Relaxed structures from a DFT study of the aqueous cleavage of the Si-N bond of SiF3-NHSiH3 (a cluster model of silicon nitride) by H2SO4; 3 further explicit waters, its parts already together

They can include metastable forms and fragments. Learned potentials proposed many of the starting structures.

The reactants' complex (3 F, 12 H, 1 N, 7 O, 1 S and 2 Si atoms, singlet), relaxed in B3LYP-D4 in a continuum of water:
26
pbc="F F F"
F -2.333 2.22 -0.98
Si -1.877 1.75 0.469
F -0.556 2.57 0.798
F -2.982 2.312 1.473
N -1.75 0.092 0.68
Si -2.897 -0.987 1.473
O 1.524 -0.651 -2.983
S 0.135 -0.097 -2.432
O -0.593 0.257 -3.63
O 0.458 1.07 -1.583
O -0.463 -1.166 -1.636
O 2.167 0.755 0.363
O 0.779 -0.142 2.28
O 3.251 -1.232 -0.977
H -1.232 -0.388 -0.078
H -4.138 -1.153 0.68
H -2.218 -2.293 1.616
H -3.229 -0.415 2.796
H 2.149 -0.912 -2.246
H -0.122 -0.101 1.894
H 1.484 0.948 -0.361
H 2.712 -0.006 -0.006
H 0.756 0.449 3.05
H 1.637 0.4 1.187
H 4.179 -1.162 -1.258
H 3.16 -2.12 -0.59

The products' complex (3 F, 12 H, 1 N, 7 O, 1 S and 2 Si atoms, singlet), relaxed in B3LYP-D4 in a continuum of water:
26
pbc="F F F"
F -0.233 0.76 3.724
Si 0.098 0.657 2.131
F 1.544 -0.118 2.461
F -1.396 1.436 1.807
N 2.489 0.41 -0.556
Si 1.465 0.496 -2.075
O 1.198 -1.987 0.128
S -0.006 -2.132 0.94
O -1.13 -2.681 0.158
O 0.195 -2.839 2.188
O -0.525 -0.674 1.276
O -2.91 0.987 -0.386
O -2.426 -1.196 -1.468
O 0.934 1.842 1.31
H 3.495 0.555 -0.718
H 1.8 1.787 -2.704
H 1.862 -0.661 -2.897
H 0.072 0.434 -1.61
H -2.606 -0.246 -1.007
H 2.357 -0.521 -0.116
H 2.165 1.108 0.15
H -2.729 1.728 -0.987
H -1.871 -1.047 -2.255
H -1.888 -1.787 -0.822
H 0.39 2.546 0.925
H -2.345 1.142 0.405

An intermediate (3 F, 12 H, 1 N, 7 O, 1 S and 2 Si atoms, singlet), relaxed in B3LYP-D4 in a continuum of water:
26
pbc="F F F"
F -1.391 0.763 1.228
Si -0.685 -0.764 1.218
F -1.968 -1.476 0.442
F -1.265 -1.176 2.726
N 0.864 -0.013 2.104
Si 2.213 0.712 1.123
O 0.509 -2.566 -1.355
S 0.306 -1.143 -1.674
O -0.956 -0.944 -2.411
O 1.438 -0.524 -2.334
O 0.165 -0.407 -0.307
O -1.174 2.65 -0.71
O -1.907 1.404 -2.728
O 0.243 -2.414 1.215
H 0.511 0.696 2.761
H 3.157 1.255 2.128
H 2.859 -0.366 0.359
H 1.67 1.807 0.303
H -1.23 1.997 0.023
H 1.258 -0.739 2.716
H -1.537 1.806 -3.534
H -0.231 2.879 -0.773
H -1.577 1.972 -1.881
H -1.512 0.459 -2.637
H -0.172 -3.134 1.721
H 0.412 -2.735 0.278

An intermediate (3 F, 12 H, 1 N, 7 O, 1 S and 2 Si atoms, singlet), relaxed in B3LYP-D4 in a continuum of water:
26
pbc="F F F"
F -1.51 -2.296 -2.647
Si -0.507 -1.35 -1.71
F 0.193 -0.681 -3.014
F -1.768 -0.451 -1.168
N 0.138 -2.642 -0.813
Si 1.295 -2.671 0.483
O 1.818 1.465 0.509
S 1.503 0.954 -0.827
O 0.696 2.029 -1.588
O 2.639 0.626 -1.642
O 0.576 -0.216 -0.621
O -1.15 3.123 -0.313
O 0.192 0.89 2.442
O -1.996 0.975 1.203
H -0.241 -3.554 -1.067
H 0.829 -1.958 1.699
H 2.615 -2.118 0.099
H 1.472 -4.104 0.833
H -2.02 0.337 0.461
H -0.079 2.485 -1.02
H -1.56 2.471 0.303
H -0.815 3.842 0.247
H 0.867 1.113 1.712
H -0.751 0.876 1.987
H -2.826 0.871 1.696
H 0.389 -0.014 2.755

An intermediate (3 F, 12 H, 1 N, 7 O, 1 S and 2 Si atoms, singlet), relaxed in B3LYP-D4 in a continuum of water:
26
pbc="F F F"
F 1.075 2.194 1.045
Si 1.196 1.597 -0.459
F 0.494 2.938 -1.12
F 2.595 1.856 -1.241
N 2.006 0.014 0.321
Si 2.279 -1.409 -0.781
O -2.192 1.437 -1.034
S -1.315 0.63 -1.879
O -1.73 -0.768 -1.964
O -1.016 1.227 -3.163
O 0.072 0.516 -1.073
O -1.583 -2.307 0.288
O -0.56 -0.729 1.921
O -2.027 1.288 1.694
H 2.885 0.284 0.782
H 1.087 -2.266 -0.692
H 3.48 -2.106 -0.273
H 2.505 -0.895 -2.144
H -2.486 -2.543 0.551
H 1.385 -0.287 1.088
H -0.588 -1.089 2.825
H -1.675 -1.786 -0.55
H -1.161 0.141 1.883
H -1 -1.436 1.255
H -1.593 2.101 2
H -2.135 1.396 0.718
